Relaxed point defects in Bi2InLuS6 (Pmn21)

Each is one defect in a periodic cell, named by the atoms that it adds and removes. Nearby atoms may have rearranged, and its site needn't be the most stable one. Unless it was free, the lattice is the bulk crystal's, which may come from another functional.

In in place of one S atom (Bi12In7Lu6S35, charge -3), relaxed in r2SCAN+rVV10:
60
Lattice="0 -9.5251 0 -11.7186 0 0 0 0 -13.0515" pbc="T T T"
S -9.692 -4.016 -12.754
S -5.883 -4.106 -12.716
S -1.989 -4.014 -12.736
In -1.98 -8.811 -12.608
In -5.849 -8.903 -12.494
In -9.731 -8.81 -12.517
S -7.806 -7.402 -11.525
S -3.892 -7.431 -11.533
S -0.015 -7.274 -11.45
Bi -11.714 -2.389 -11.161
Bi -7.841 -2.271 -10.999
Bi -3.882 -2.295 -11.038
S -1.949 -0.703 -10.367
S -9.775 -0.69 -10.293
S -5.842 -0.664 -10.28
S -5.854 -5.218 -9.284
S -9.725 -5.15 -9.281
S -1.994 -5.141 -9.277
Bi -0.002 -6.784 -8.731
Bi -7.819 -6.881 -8.521
Bi -3.905 -6.861 -8.516
S -7.816 -2.353 -7.957
S -3.898 -2.348 -7.957
S -11.717 -2.29 -7.896
Lu -5.859 -3.814 -6.969
S -1.967 -8.56 -6.86
S -9.749 -8.535 -6.851
Lu -9.794 -3.799 -6.94
Lu -1.924 -3.79 -6.937
S -5.859 -8.514 -6.838
S -11.717 -5.504 -6.189
S -7.805 -5.535 -6.202
S -3.909 -5.525 -6.183
In -11.709 -0.701 -5.981
In -3.934 -0.668 -6.016
In -7.792 -0.642 -6.033
S -5.872 -2.101 -4.96
S -9.716 -2.086 -4.919
S -1.979 -2.098 -4.908
Bi -1.98 -7.195 -4.429
Bi -9.758 -7.148 -4.373
Bi -5.886 -7.083 -4.188
S -3.889 -8.876 -3.795
S -7.831 -8.843 -3.79
S -0.007 -8.846 -3.813
S -7.642 -4.731 -2.964
S -4.033 -4.516 -2.871
S -11.69 -4.307 -2.816
Bi -5.925 -2.9 -2.135
Bi -9.779 -2.613 -2.143
Bi -1.916 -2.635 -2.127
S -9.804 -7.067 -1.554
S -1.926 -7 -1.582
S -5.825 -7.291 -1.435
In -11.685 -0.853 -0.693
Lu -7.811 -5.728 -0.532
Lu -3.905 -5.697 -0.498
Lu -11.703 -5.625 -0.458
S -4.046 -1.107 -0.381
S -7.696 -1.029 -0.309

In in place of one S atom (Bi12In7Lu6S35, charge +2, atomic moments summing to 0.6 μB), loosely relaxed in r2SCAN+rVV10:
60
Lattice="0 -9.5251 0 -11.7186 0 0 0 0 -13.0515" pbc="T T T"
S -9.805 -3.792 -12.691
S -5.859 -3.765 -12.693
S -1.889 -3.805 -12.749
In -9.746 -8.546 -12.546
In -5.917 -8.498 -12.54
In -1.956 -8.521 -12.533
S -3.931 -7.206 -11.555
S -11.714 -7.121 -11.578
S -7.841 -7.166 -11.523
Bi -7.806 -2.062 -10.99
Bi -3.881 -2.082 -10.924
Bi -11.708 -2.041 -10.924
S -9.761 -0.395 -10.278
S -5.822 -0.428 -10.33
S -1.955 -0.384 -10.275
S -9.78 -5.443 -9.329
S -5.873 -5.422 -9.292
S -1.975 -5.433 -9.335
Bi -0.018 -7.079 -8.709
Bi -7.821 -7.07 -8.593
Bi -3.931 -7.071 -8.606
S -7.81 -2.559 -8.053
S -0.024 -2.576 -8.102
S -3.928 -2.566 -8.037
Lu -1.986 -4.058 -7.073
Lu -9.754 -4.041 -7.098
Lu -5.881 -4.096 -6.987
S -5.875 -8.81 -6.867
S -9.78 -8.89 -6.838
S -1.983 -8.897 -6.831
S -7.848 -5.765 -6.175
S -3.908 -5.768 -6.179
S -0.012 -5.74 -6.157
In -7.79 -0.968 -6.059
In -0.022 -0.983 -6.068
In -3.972 -0.968 -6.047
S -9.923 -2.508 -4.959
S -5.881 -2.376 -4.999
S -1.82 -2.514 -4.927
Bi -9.784 -7.557 -4.482
Bi -1.97 -7.562 -4.476
Bi -5.883 -7.532 -4.49
S -7.84 -9.206 -3.785
S -3.91 -9.217 -3.771
S -0.013 -9.178 -3.761
In -0.021 -4.163 -3.812
S -7.907 -4.043 -2.723
S -3.906 -3.981 -2.711
Bi -5.953 -2.449 -2.097
Bi -9.825 -2.328 -1.851
Bi -2.135 -2.217 -1.769
S -9.741 -6.962 -1.572
S -5.867 -6.976 -1.566
S -1.964 -6.953 -1.567
Lu -11.692 -5.514 -0.587
Lu -7.791 -5.462 -0.504
Lu -3.934 -5.471 -0.525
S -3.831 -0.754 -0.307
S -11.717 -0.681 -0.27
S -7.809 -0.714 -0.289

In in place of one S atom (Bi12In7Lu6S35, charge +4, atomic moments summing to 0.6 μB), relaxed in r2SCAN+rVV10:
60
Lattice="0 -9.5251 0 -11.7186 0 0 0 0 -13.0515" pbc="T T T"
S -9.762 -3.791 -12.74
S -5.856 -3.805 -12.739
S -1.951 -3.793 -12.737
In -5.858 -8.712 -12.618
In -9.461 -8.571 -12.261
In -2.252 -8.577 -12.261
S -0.001 -7.456 -11.637
S -7.652 -7.158 -11.448
S -4.062 -7.163 -11.445
Bi -7.772 -2.183 -10.956
Bi -3.936 -2.181 -10.956
Bi -11.715 -2.294 -10.61
S -5.86 -0.483 -10.328
S -9.788 -0.556 -10.236
S -1.925 -0.558 -10.23
S -9.779 -5.403 -9.336
S -5.857 -5.356 -9.253
S -1.946 -5.413 -9.335
Bi -7.78 -7.024 -8.575
Bi -3.943 -7.034 -8.57
Bi -0.001 -7.034 -8.561
S -0.007 -2.581 -8.036
S -7.815 -2.51 -8.035
S -3.913 -2.507 -8.035
Lu -9.711 -4.067 -7.033
Lu -2.022 -4.073 -7.039
Lu -5.865 -3.969 -6.992
S -9.786 -8.752 -6.853
S -1.935 -8.757 -6.85
S -5.865 -8.758 -6.839
S -7.806 -5.717 -6.163
S -3.923 -5.721 -6.165
S -0.005 -5.714 -6.212
In -0.001 -0.907 -6.088
In -7.798 -0.907 -6.02
In -3.926 -0.904 -6.023
S -9.807 -2.305 -5.05
S -1.913 -2.313 -5.056
S -5.857 -2.3 -4.963
Bi -9.666 -7.349 -4.61
Bi -2.061 -7.347 -4.606
Bi -5.861 -7.483 -4.421
S -0.002 -8.989 -3.897
S -7.844 -9.091 -3.773
S -3.875 -9.091 -3.773
S -11.71 -4.338 -2.801
S -7.816 -4.184 -2.808
S -3.906 -4.221 -2.806
Bi -1.943 -2.638 -2.264
Bi -9.774 -2.61 -2.236
Bi -5.853 -2.499 -2.155
S -9.789 -7.083 -1.461
S -1.927 -7.068 -1.479
S -5.857 -7.013 -1.505
In -0.006 -8.769 -1.424
Lu -7.788 -5.492 -0.451
Lu -3.925 -5.496 -0.437
Lu 0.001 -5.415 -0.366
S -7.874 -0.791 -0.293
S -3.839 -0.785 -0.287

In in place of one S atom (Bi12In7Lu6S35, charge -2, atomic moments summing to 0.7 μB), relaxed in r2SCAN+rVV10:
60
Lattice="0 -9.5251 0 -11.7186 0 0 0 0 -13.0515" pbc="T T T"
S -5.882 -4.048 -12.693
S -9.739 -3.931 -12.74
S -1.944 -3.916 -12.734
In -1.986 -8.806 -12.606
In -5.854 -8.862 -12.507
In -9.752 -8.811 -12.518
S -7.827 -7.393 -11.519
S -3.882 -7.404 -11.533
S -0.02 -7.298 -11.463
Bi -11.714 -2.297 -11.008
Bi -3.902 -2.266 -11.048
Bi -7.819 -2.246 -11.007
S -9.758 -0.632 -10.273
S -5.844 -0.626 -10.278
S -1.968 -0.644 -10.342
S -5.85 -5.266 -9.279
S -9.727 -5.21 -9.295
S -1.985 -5.201 -9.291
Bi -11.716 -6.843 -8.688
Bi -7.812 -6.919 -8.538
Bi -3.903 -6.904 -8.538
S -11.714 -2.362 -7.962
S -7.81 -2.386 -7.967
S -3.898 -2.384 -7.966
Lu -9.776 -3.862 -6.964
Lu -5.855 -3.853 -6.964
Lu -1.933 -3.857 -6.961
S -9.772 -8.577 -6.817
S -1.934 -8.601 -6.828
S -5.855 -8.547 -6.816
S -11.715 -5.552 -6.188
S -7.805 -5.58 -6.195
S -3.899 -5.573 -6.18
In -11.701 -0.728 -6.008
In -7.802 -0.682 -6.03
In -3.923 -0.703 -6.022
S -9.745 -2.131 -4.953
S -5.87 -2.125 -4.965
S -1.944 -2.135 -4.953
Bi -1.976 -7.228 -4.383
Bi -9.74 -7.175 -4.319
Bi -5.869 -7.15 -4.206
S -7.827 -8.886 -3.768
S -3.884 -8.92 -3.773
S 0.001 -8.903 -3.725
S -7.67 -4.673 -2.925
S -4.052 -4.478 -2.859
S -11.696 -4.327 -2.812
Bi -5.928 -2.845 -2.154
Bi -9.785 -2.64 -2.171
Bi -1.918 -2.636 -2.18
S -1.942 -6.956 -1.565
S -9.792 -7.024 -1.533
S -5.826 -7.227 -1.424
In -11.698 -0.582 -1.067
Lu -7.812 -5.674 -0.491
Lu -3.899 -5.634 -0.473
Lu -11.71 -5.595 -0.423
S -4.036 -1.06 -0.373
S -7.718 -0.987 -0.299

In in place of one Bi atom (Bi11In7Lu6S36, charge -2), relaxed in r2SCAN+rVV10:
60
Lattice="0 -9.5251 0 -11.7186 0 0 0 0 -13.0515" pbc="T T T"
S -9.771 -3.895 -12.739
S -5.859 -3.896 -12.715
S -1.949 -3.894 -12.737
In -9.776 -8.699 -12.599
In -1.944 -8.703 -12.605
In -5.859 -8.734 -12.548
S -0.005 -7.334 -11.624
S -7.815 -7.329 -11.525
S -3.906 -7.331 -11.525
Bi -11.716 -2.187 -10.973
Bi -7.83 -2.211 -10.913
Bi -3.884 -2.221 -10.916
S -5.862 -0.55 -10.305
S -9.773 -0.527 -10.333
S -1.953 -0.537 -10.343
S -9.695 -5.173 -9.367
S -2.023 -5.174 -9.359
S -5.86 -5.247 -9.313
In -11.715 -7.15 -8.703
Bi -7.893 -6.842 -8.667
Bi -3.829 -6.84 -8.665
S -7.812 -2.425 -7.996
S -3.91 -2.426 -7.996
S 0 -2.437 -8.041
Lu -9.795 -3.983 -7.032
Lu -1.924 -3.979 -7.025
Lu -5.862 -3.913 -6.994
S -9.71 -8.727 -6.829
S -5.863 -8.687 -6.813
S -2.016 -8.728 -6.833
S -7.81 -5.617 -6.184
S -3.913 -5.615 -6.186
S -0.001 -5.581 -6.109
In -7.813 -0.817 -5.98
In -3.913 -0.816 -5.982
In -0.001 -0.834 -6.03
S -9.767 -2.259 -4.99
S -1.951 -2.254 -4.988
S -5.86 -2.254 -4.95
Bi -9.77 -7.353 -4.542
Bi -5.863 -7.396 -4.467
Bi -1.955 -7.349 -4.548
S -0.002 -8.991 -3.809
S -7.806 -9.013 -3.732
S -3.912 -9.011 -3.735
S -7.801 -4.221 -2.768
S -3.922 -4.221 -2.767
S -0.002 -4.213 -2.785
Bi -9.767 -2.565 -2.104
Bi -1.951 -2.566 -2.104
Bi -5.859 -2.547 -2.071
S -9.743 -7.054 -1.545
S -5.861 -7.078 -1.477
S -1.978 -7.055 -1.546
Lu -7.815 -5.59 -0.466
Lu -3.906 -5.593 -0.466
Lu -0.002 -5.601 -0.498
S -11.716 -0.891 -0.363
S -7.818 -0.876 -0.312
S -3.901 -0.877 -0.312
